Relaxed structures: R-3m RbTmS2(10-14) on F-43m AlSb(110)

3 cells of RbTmS2(10-14) on 4 of AlSb(110), with [20-2-1] along [1-10]; the film is strained by +3.2% and −1.9% in the plane and +0.1% along its normal. The learned potential PET-MAD placed the film on the substrate, for up to three pairs of terminations. DFT then relaxed up to 6 Å on each side of the interface, with the rest of the substrate held and the rest of the film rigid, and the same atoms of each slab alone.

The interface (44 Al, 21 Rb, 42 S, 44 Sb and 21 Tm atoms), relaxed in r2SCAN+rVV10:
172
Lattice="8.7189 0 0 0 12.3304 0 0 0 57.6" pbc="T T F"
Sb 2.175 1.735 7.118
Sb 6.535 1.735 7.118
Sb 2.175 7.9 7.118
Sb 6.535 7.9 7.118
Al 4.353 0.486 7.928
Al 8.712 0.486 7.928
Al 4.353 6.652 7.928
Al 8.712 6.652 7.928
Al 2.182 3.056 9.446
Al 6.542 3.056 9.446
Al 2.182 9.221 9.446
Al 6.542 9.221 9.446
Sb 0.002 4.606 9.585
Sb 4.361 4.606 9.585
Sb 0.002 10.772 9.585
Sb 4.361 10.772 9.585
Al 4.359 0.02 11.744
Al 8.718 0.02 11.744
Sb 2.181 1.57 11.699
Sb 6.541 1.57 11.699
Al 4.359 6.186 11.744
Al 8.718 6.186 11.744
Sb 2.181 7.736 11.699
Sb 6.541 7.736 11.699
Al 2.18 3.083 13.901
Al 6.539 3.083 13.901
Sb 0 4.624 13.901
Sb 4.359 4.624 13.901
Al 2.18 9.248 13.901
Al 6.539 9.248 13.901
Sb 0 10.789 13.901
Sb 4.359 10.789 13.901
Al 0 0 16.081
Al 4.359 0 16.081
Sb 2.18 1.541 16.081
Sb 6.539 1.541 16.081
Al 0 6.165 16.081
Al 4.359 6.165 16.081
Sb 2.18 7.707 16.081
Sb 6.539 7.707 16.081
Al 2.18 3.083 18.261
Al 6.539 3.083 18.261
Sb 0 4.624 18.261
Sb 4.359 4.624 18.261
Al 2.18 9.248 18.261
Al 6.539 9.248 18.261
Sb 0 10.789 18.261
Sb 4.359 10.789 18.261
Al 0 0 20.44
Al 4.359 0 20.44
Sb 2.18 1.541 20.44
Sb 6.539 1.541 20.44
Al 0 6.165 20.44
Al 4.359 6.165 20.44
Sb 2.18 7.707 20.44
Sb 6.539 7.707 20.44
Al 2.18 3.083 22.62
Al 6.539 3.083 22.62
Sb 0 4.624 22.62
Sb 4.359 4.624 22.62
Al 2.18 9.248 22.62
Al 6.539 9.248 22.62
Sb 0 10.789 22.62
Sb 4.359 10.789 22.62
Al 4.349 0.087 24.738
Sb 2.152 7.625 24.733
Al 8.709 0.016 24.808
Sb 2.141 1.593 24.802
Sb 6.558 1.595 24.837
Al 4.352 6.115 24.816
Sb 6.538 7.651 24.767
Al 8.696 6.08 24.891
Al 2.137 9.223 26.826
Al 6.56 9.297 26.843
Sb 4.327 10.724 26.781
Sb 4.349 4.489 27.003
Sb 0.009 10.795 26.98
Al 2.062 3.042 27.054
Al 6.619 3.038 27.115
Sb 8.691 4.725 27.269
Al 4.287 0.3 28.549
Al 4.329 6.635 28.502
Sb 2.211 7.969 29.13
Sb 2.083 1.528 29.221
Sb 6.413 8.046 29.152
Sb 6.517 1.461 29.264
Al 8.648 6.641 29.332
Al 8.675 12.16 29.294
Rb 2.594 4.566 31.373
S 8.542 11.06 31.372
S 8.604 6.582 31.697
S 8.644 2.722 32.247
Tm 6.75 8.828 32.175
Tm 6.87 0.795 32.325
Rb 2.541 8.945 32.327
Rb 2.539 0.602 32.403
Tm 6.884 4.623 32.511
S 5.138 10.923 32.524
S 5.029 2.73 32.641
S 5.09 6.743 32.552
S 7.079 8.832 34.839
S 7.02 0.61 34.998
S 7.013 4.759 35.081
Rb 0.925 6.716 35.062
Tm 5.187 6.788 35.234
Rb 0.863 10.911 35.221
Tm 5.245 10.898 35.221
Rb 0.878 2.708 35.27
Tm 5.175 2.671 35.287
S 3.419 0.594 35.516
S 3.423 4.735 35.51
S 3.423 8.855 35.497
S 5.346 2.703 37.948
S 5.346 6.813 37.948
S 5.346 10.923 37.948
Tm 3.505 0.598 38.195
Rb 7.861 0.592 38.198
Tm 3.505 4.708 38.195
Rb 7.861 4.702 38.198
Tm 3.505 8.818 38.195
Rb 7.861 8.813 38.198
S 1.659 2.595 38.445
S 1.659 6.705 38.445
S 1.659 10.816 38.445
S 3.596 0.648 40.902
S 3.596 4.758 40.902
S 3.596 8.868 40.902
Tm 1.754 2.653 41.149
Tm 1.754 6.763 41.149
Tm 1.754 10.873 41.149
Rb 6.111 2.647 41.152
Rb 6.111 6.758 41.152
Rb 6.111 10.868 41.152
S 8.627 0.54 41.4
S 8.627 4.65 41.4
S 8.627 8.76 41.4
S 1.846 2.703 43.856
S 1.846 6.813 43.856
S 1.846 10.923 43.856
Tm 0.004 0.598 44.103
Rb 4.361 0.592 44.106
Tm 0.004 4.708 44.103
Rb 4.361 4.702 44.106
Tm 0.004 8.818 44.103
Rb 4.361 8.813 44.106
S 6.877 2.595 44.354
S 6.877 6.705 44.354
S 6.877 10.816 44.354
S 0.07 0.571 46.889
S 0.07 4.681 46.889
S 0.07 8.791 46.889
Rb 2.552 2.627 47.131
Tm 6.985 2.625 47.119
Rb 2.552 6.737 47.131
Tm 6.985 6.736 47.119
Rb 2.552 10.847 47.131
Tm 6.985 10.846 47.119
S 5.103 0.569 47.247
S 5.103 4.679 47.247
S 5.103 8.789 47.247
Tm 5.032 0.568 49.881
S 6.919 2.623 49.876
Tm 5.032 4.678 49.881
S 6.919 6.734 49.876
Tm 5.032 8.788 49.881
S 6.919 10.844 49.876
S 3.343 2.623 50.328
S 3.343 6.733 50.328
S 3.343 10.843 50.328
Rb 0.74 0.569 50.383
Rb 0.74 4.679 50.383
Rb 0.74 8.789 50.383

The strained slab of R-3m RbTmS2(10-14) alone (21 Rb, 42 S and 21 Tm atoms), relaxed in r2SCAN+rVV10:
84
Lattice="8.7189 0 0 0 12.3304 0 0 0 32" pbc="T T F"
Rb 2.64 0.611 6.832
Rb 2.64 4.721 6.829
Rb 2.64 8.831 6.832
S 8.702 2.667 6.913
S 8.703 6.777 6.915
S 8.702 10.887 6.915
Tm 7.049 0.612 7.377
S 5.201 2.667 7.374
Tm 7.049 4.722 7.377
S 5.201 6.777 7.374
Tm 7.049 8.832 7.377
S 5.201 10.887 7.374
S 6.985 0.612 9.947
S 6.985 4.722 9.948
S 6.984 8.832 9.948
Rb 0.859 2.663 10.068
Tm 5.141 2.667 10.085
Rb 0.856 6.774 10.073
Tm 5.14 6.777 10.085
Rb 0.857 10.884 10.071
Tm 5.141 10.887 10.085
S 3.372 0.609 10.314
S 3.372 4.719 10.314
S 3.372 8.829 10.314
S 5.268 2.692 12.797
S 5.268 6.802 12.797
S 5.268 10.912 12.797
Tm 3.427 0.587 13.045
Rb 7.784 0.581 13.048
Tm 3.427 4.697 13.045
Rb 7.784 4.691 13.048
Tm 3.427 8.807 13.045
Rb 7.784 8.802 13.048
S 1.581 2.584 13.295
S 1.581 6.694 13.295
S 1.581 10.804 13.295
S 3.518 0.637 15.752
S 3.518 4.747 15.752
S 3.518 8.857 15.752
Tm 1.677 2.642 15.999
Rb 6.033 2.636 16.002
Rb 6.033 6.746 16.002
Tm 1.677 6.752 15.999
Tm 1.677 10.862 15.999
Rb 6.033 10.857 16.002
S 8.55 0.529 16.25
S 8.55 4.639 16.25
S 8.55 8.749 16.25
S 1.768 2.692 18.706
S 1.768 6.802 18.706
S 1.768 10.912 18.706
Rb 4.283 0.581 18.956
Tm 8.645 0.587 18.953
Rb 4.283 4.691 18.956
Tm 8.645 4.697 18.953
Rb 4.283 8.802 18.956
Tm 8.645 8.807 18.953
S 6.799 2.584 19.204
S 6.799 6.694 19.204
S 6.799 10.804 19.204
S 8.711 0.56 21.739
S 8.711 4.67 21.739
S 8.711 8.78 21.739
Rb 2.474 2.615 21.981
Tm 6.907 2.614 21.969
Rb 2.474 6.726 21.981
Tm 6.907 6.724 21.969
Rb 2.474 10.836 21.981
Tm 6.907 10.835 21.969
S 5.025 0.558 22.096
S 5.025 4.668 22.096
S 5.025 8.778 22.096
Tm 4.954 0.557 24.731
S 6.841 2.612 24.726
Tm 4.954 4.667 24.731
S 6.841 6.722 24.726
Tm 4.954 8.777 24.731
S 6.841 10.832 24.726
Rb 0.662 0.558 25.233
S 3.265 2.612 25.178
Rb 0.662 4.668 25.233
S 3.265 6.722 25.178
Rb 0.662 8.778 25.233
S 3.265 10.832 25.178
